Relaxed structures from a DFT study of interstitial O in InGaZnO4 (P2/m); Ga and Zn ordered in rows

They can include metastable forms, forms that only their symmetry keeps from distorting, and reference structures, such as a clean host or a free molecule. Many lattices were held, and may come from another functional. Learned potentials proposed many of the starting structures, and made any amorphous part.

A supercell with the defect (12 Ga, 12 In, 49 O and 12 Zn atoms), relaxed in r2SCAN:
85
Lattice="1.6403 4.7527 -8.5799 1.5974 -6.6892 -8.6074 -9.9304 5.6838 -0.0275" pbc="T T T"
O -0.125 -0.081 -16.936
O -5.002 2.805 -16.879
O -1.769 0.882 -15.023
O -6.622 3.774 -14.924
Ga -5.002 2.789 -14.78
Zn -0.072 -0.048 -14.643
O -6.527 5.7 -12.853
O -3.357 -0.04 -12.775
O -4.942 2.768 -12.829
O 1.619 -2.83 -12.643
O -0.025 -0.046 -12.635
O -1.649 2.816 -12.634
In 1.658 1.018 -11.835
In -6.551 3.739 -11.819
In -0.148 -1.987 -11.747
In -4.994 0.905 -11.631
In -1.679 0.906 -11.601
In -3.309 3.759 -11.648
O -0.119 -3.87 -10.651
O -4.952 4.682 -10.659
O -7.711 5.068 -10.651
O -6.663 7.621 -10.67
O -1.771 -1.029 -10.638
O -3.356 1.851 -10.618
O -5.023 -0.991 -10.527
O -6.659 1.899 -10.545
O 0.015 1.876 -10.523
O -1.681 4.733 -10.485
O 1.052 -1.28 -10.085
Zn -0.083 -3.838 -8.696
Zn -1.719 -1.001 -8.66
Zn -5.036 4.723 -8.693
Zn -6.67 7.541 -8.703
Ga -5.034 -1.003 -8.587
Ga -6.678 1.884 -8.6
Zn -3.343 1.857 -8.638
Ga -0.028 1.86 -8.585
Ga -3.347 7.58 -8.555
Ga -1.698 4.721 -8.548
O -3.425 -1.981 -8.386
O -5.07 0.883 -8.421
O -0.076 3.75 -8.354
Ga 1.531 -1.011 -8.275
O -1.627 0.932 -8.284
O 1.565 0.888 -8.282
O -8.309 0.956 -8.279
O -6.739 3.762 -8.333
O -3.315 3.806 -8.26
O -4.954 6.653 -8.286
O -0.124 -1.992 -8.053
O -5.05 -1.008 -6.467
O -6.663 1.848 -6.494
O -3.287 1.898 -6.353
O -0.079 1.874 -6.388
O -1.721 4.705 -6.401
O -1.702 -0.916 -6.261
O -8.382 4.685 -6.343
O -4.943 4.77 -6.326
O -6.579 7.598 -6.332
Ga -8.272 0.925 -6.184
Ga -3.342 3.784 -6.161
O 0.009 -3.831 -6.137
Ga -0.107 -1.931 -6.077
Zn -4.991 0.917 -6.057
Ga -1.674 0.948 -6.091
Ga -4.969 6.643 -6.11
Zn -3.37 -1.939 -6.037
Zn -6.626 3.762 -6.034
Zn -0.009 3.801 -6.036
Zn -8.3 6.662 -6.025
O -0.039 -1.82 -4.165
O -1.665 0.959 -4.151
O -3.369 3.758 -4.212
O -4.947 0.926 -4.087
O -6.613 3.799 -4.073
O -8.254 6.683 -4.053
In -3.338 1.868 -3.055
In -4.992 4.739 -3.056
In -1.674 -0.941 -3.006
In -6.62 1.876 -3.039
In -0.001 1.932 -3.016
In -8.275 4.77 -3.048
O -0.025 0.021 -2.003
O -4.965 2.831 -1.921
Zn -0.009 0.004 -0.031

A supercell with the defect (12 Ga, 12 In, 49 O and 12 Zn atoms), relaxed in HSE06:
85
Lattice="1.6403 4.7527 -8.5799 1.5974 -6.6892 -8.6074 -9.9304 5.6838 -0.0275" pbc="T T T"
O -0.137 -0.088 -16.949
O -4.999 2.808 -16.881
O -1.773 0.878 -15.016
O -6.615 3.776 -14.917
Ga -4.999 2.791 -14.771
Zn -0.073 -0.05 -14.631
O -6.534 5.701 -12.85
O -3.36 -0.041 -12.766
O -4.948 2.77 -12.82
O 1.617 -2.83 -12.627
O -0.023 -0.046 -12.62
O -1.652 2.817 -12.624
In 1.658 1.021 -11.831
In -6.551 3.739 -11.817
In -0.149 -1.987 -11.735
In -4.996 0.904 -11.631
In -1.681 0.908 -11.602
In -3.31 3.761 -11.647
O -0.118 -3.872 -10.655
O -4.953 4.686 -10.673
O -7.731 5.056 -10.67
O -6.66 7.62 -10.685
O -1.773 -1.025 -10.647
O -3.358 1.852 -10.63
O -5.024 -0.991 -10.533
O -6.656 1.896 -10.549
O 0.013 1.88 -10.531
O -1.679 4.731 -10.493
O 1.066 -1.274 -10.088
Zn -0.084 -3.839 -8.694
Zn -1.722 -0.999 -8.664
Zn -5.033 4.724 -8.702
Zn -6.668 7.542 -8.712
Ga -5.038 -1.007 -8.593
Ga -6.68 1.879 -8.605
Zn -3.343 1.858 -8.643
Ga -0.032 1.858 -8.597
Ga -1.701 4.719 -8.558
Ga -3.353 7.576 -8.566
O -3.434 -1.988 -8.395
O -5.076 0.877 -8.424
O -0.085 3.744 -8.361
Ga 1.531 -1.012 -8.276
O -1.623 0.937 -8.292
O 1.557 0.888 -8.291
O -8.302 0.954 -8.285
O -6.742 3.756 -8.339
O -3.309 3.809 -8.263
O -4.951 6.655 -8.292
O -0.121 -1.985 -8.055
O -5.054 -1.013 -6.461
O -6.669 1.845 -6.488
O -0.084 1.871 -6.377
O -1.723 4.704 -6.396
O -1.693 -0.908 -6.253
O -3.278 1.906 -6.343
O -8.381 4.685 -6.349
O -4.931 4.777 -6.315
O -6.57 7.604 -6.32
Ga -8.271 0.925 -6.177
O 0.014 -3.829 -6.148
Ga -0.102 -1.93 -6.08
Zn -4.991 0.916 -6.054
Ga -1.672 0.951 -6.077
Ga -3.335 3.788 -6.15
Ga -4.965 6.646 -6.099
Zn -3.368 -1.939 -6.032
Zn -6.622 3.762 -6.031
Zn -0.01 3.8 -6.025
Zn -8.3 6.664 -6.02
O -0.039 -1.827 -4.167
O -3.365 3.761 -4.2
O -4.945 0.928 -4.078
O -1.668 0.959 -4.141
O -6.611 3.803 -4.065
O -8.255 6.682 -4.042
In -6.62 1.877 -3.051
In -3.338 1.869 -3.051
In -4.991 4.739 -3.054
In -8.274 4.77 -3.051
In -1.674 -0.942 -3.013
In 0 1.932 -3.013
O -0.025 0.016 -2.017
O -4.967 2.83 -1.931
Zn -0.01 0 -0.04

A supercell with the defect (12 Ga, 12 In, 49 O and 12 Zn atoms), relaxed in PBEsol:
85
Lattice="1.6403 4.7527 -8.5799 1.5974 -6.6892 -8.6074 -9.9304 5.6838 -0.0275" pbc="T T T"
O -0.123 -0.081 -16.933
O -5.004 2.805 -16.879
O -1.767 0.883 -15.024
O -6.626 3.772 -14.926
Ga -5.002 2.789 -14.779
Zn -0.074 -0.05 -14.642
O -6.527 5.7 -12.854
O -3.356 -0.039 -12.773
O -4.94 2.769 -12.829
O 1.616 -2.832 -12.646
O -0.03 -0.048 -12.638
O -1.649 2.816 -12.636
In 1.658 1.018 -11.843
In -6.552 3.739 -11.824
In -0.148 -1.987 -11.741
In -4.995 0.905 -11.631
In -1.68 0.907 -11.599
In -3.31 3.761 -11.648
O -4.954 4.684 -10.658
O -7.711 5.07 -10.653
O -6.663 7.618 -10.67
O -0.117 -3.87 -10.648
O -1.77 -1.027 -10.633
O -3.356 1.853 -10.616
O -5.023 -0.99 -10.528
O -6.661 1.9 -10.548
O 0.016 1.874 -10.525
O -1.682 4.734 -10.486
O 1.059 -1.275 -10.083
Zn -0.083 -3.839 -8.697
Zn -1.719 -1 -8.657
Zn -5.032 4.726 -8.694
Zn -6.668 7.542 -8.705
Ga -5.034 -1.003 -8.588
Ga -6.678 1.884 -8.603
Zn -3.342 1.859 -8.638
Ga -0.028 1.857 -8.587
Ga -3.348 7.58 -8.557
Ga -1.698 4.72 -8.548
O -3.423 -1.98 -8.384
O -5.067 0.885 -8.419
O -0.073 3.749 -8.353
Ga 1.534 -1.011 -8.273
O -1.629 0.931 -8.282
O -8.312 0.954 -8.278
O -6.731 3.764 -8.33
O -3.316 3.806 -8.259
O -8.359 6.575 -8.305
O -4.955 6.653 -8.284
O -0.126 -1.996 -8.056
O -5.048 -1.007 -6.468
O -6.663 1.849 -6.496
O -3.29 1.898 -6.355
O -0.078 1.873 -6.391
O -1.718 4.706 -6.403
O -1.704 -0.917 -6.265
O -8.38 4.684 -6.342
O -4.944 4.77 -6.326
O -6.581 7.598 -6.333
Ga -8.273 0.925 -6.184
Ga -3.341 3.785 -6.158
O 0.005 -3.833 -6.131
Ga -0.108 -1.933 -6.076
Zn -4.994 0.917 -6.059
Ga -1.676 0.947 -6.09
Ga -4.969 6.644 -6.108
Zn -3.371 -1.939 -6.036
Zn -6.625 3.76 -6.034
Zn -0.01 3.798 -6.036
Zn -8.301 6.662 -6.026
O -0.038 -1.816 -4.165
O -3.369 3.758 -4.209
O -4.949 0.927 -4.09
O -1.665 0.958 -4.149
O -6.613 3.8 -4.075
O -8.255 6.682 -4.056
In -3.338 1.868 -3.055
In -4.991 4.74 -3.055
In -1.675 -0.942 -3.004
In -6.619 1.877 -3.04
In 0 1.931 -3.017
In -8.274 4.77 -3.046
O -0.024 0.02 -2.001
O -4.964 2.832 -1.923
Zn -0.009 0.003 -0.031

A supercell with the defect (12 Ga, 12 In, 49 O and 12 Zn atoms), relaxed in RPBE:
85
Lattice="1.6403 4.7527 -8.5799 1.5974 -6.6892 -8.6074 -9.9304 5.6838 -0.0275" pbc="T T T"
O -0.12 -0.081 -16.933
O -5.005 2.8 -16.887
O -1.768 0.884 -15.02
O -6.624 3.772 -14.924
Ga -5.002 2.786 -14.777
Zn -0.073 -0.048 -14.65
O -6.522 5.698 -12.853
O -3.353 -0.038 -12.772
O -4.935 2.766 -12.829
O 1.622 -2.826 -12.652
O -0.028 -0.046 -12.645
O -1.642 2.813 -12.636
In -0.151 -1.988 -11.764
In 1.661 1.013 -11.848
In -6.552 3.743 -11.82
In -3.307 3.758 -11.652
In -4.993 0.907 -11.626
In -1.676 0.905 -11.595
O -0.119 -3.865 -10.653
O -4.95 4.679 -10.654
O -6.666 7.621 -10.67
O -1.766 -1.034 -10.635
O -3.353 1.853 -10.611
O -7.693 5.084 -10.619
O -5.023 -0.991 -10.527
O -6.662 1.906 -10.548
O 0.025 1.869 -10.525
O -1.684 4.735 -10.484
O 1.047 -1.277 -10.092
Zn -0.083 -3.839 -8.702
Zn -1.718 -1.001 -8.66
Zn -5.04 4.724 -8.691
Zn -6.673 7.537 -8.706
Ga -5.036 -1.005 -8.589
Ga -6.68 1.884 -8.607
Zn -3.344 1.856 -8.634
Ga -0.027 1.856 -8.589
Ga -3.348 7.58 -8.558
Ga -1.7 4.719 -8.549
O -3.423 -1.979 -8.386
O -5.07 0.884 -8.427
O -0.074 3.75 -8.36
Ga 1.529 -1.014 -8.274
O -1.628 0.931 -8.291
O -8.314 0.955 -8.285
O -6.737 3.763 -8.331
O -3.32 3.806 -8.266
O -8.362 6.572 -8.301
O -4.956 6.653 -8.293
O -0.129 -2 -8.052
O -5.05 -1.008 -6.463
O -6.662 1.848 -6.493
O -3.292 1.895 -6.355
O -0.08 1.875 -6.387
O -1.72 4.703 -6.394
O -1.708 -0.915 -6.265
O -8.382 4.684 -6.328
O -4.95 4.771 -6.328
O -6.583 7.595 -6.333
Ga -8.272 0.926 -6.185
Ga -3.346 3.783 -6.162
O 0.007 -3.833 -6.119
Ga -0.112 -1.931 -6.07
Zn -4.994 0.916 -6.059
Ga -1.675 0.949 -6.088
Ga -4.97 6.644 -6.106
Zn -3.372 -1.939 -6.036
Zn -6.629 3.76 -6.034
Zn -0.006 3.8 -6.041
Zn -8.302 6.661 -6.026
O -0.039 -1.808 -4.16
O -3.379 3.753 -4.217
O -4.951 0.926 -4.092
O -1.662 0.958 -4.149
O -6.614 3.797 -4.075
O -8.252 6.688 -4.057
In -3.338 1.866 -3.058
In -4.993 4.74 -3.056
In -1.673 -0.942 -2.995
In -6.618 1.877 -3.031
In 0 1.935 -3.018
In -8.275 4.773 -3.049
O -0.022 0.026 -1.996
O -4.96 2.832 -1.921
Zn -0.008 0.003 -0.027
